Relaxed structures from a DFT study of gaseous NiI; name: nickel monoiodide

They can include metastable forms and fragments. An ion may have rearranged or come apart. Learned potentials proposed many of the starting structures.

The neutral form of NiI (1 I and 1 Ni atoms, doublet), relaxed in ωB97X-D3(BJ):
2
pbc="F F F"
Ni 1.168 0.072 0.186
I -1.168 -0.072 -0.186

The cation of NiI (1 I and 1 Ni atoms, charge +1, triplet), relaxed in ωB97X-D3(BJ):
2
pbc="F F F"
Ni 1.166 0.05 0.194
I -1.166 -0.05 -0.194

The anion of NiI (1 I and 1 Ni atoms, charge -1, triplet), relaxed in ωB97X-D3(BJ):
2
pbc="F F F"
Ni 1.248 0.049 0.19
I -1.248 -0.049 -0.19
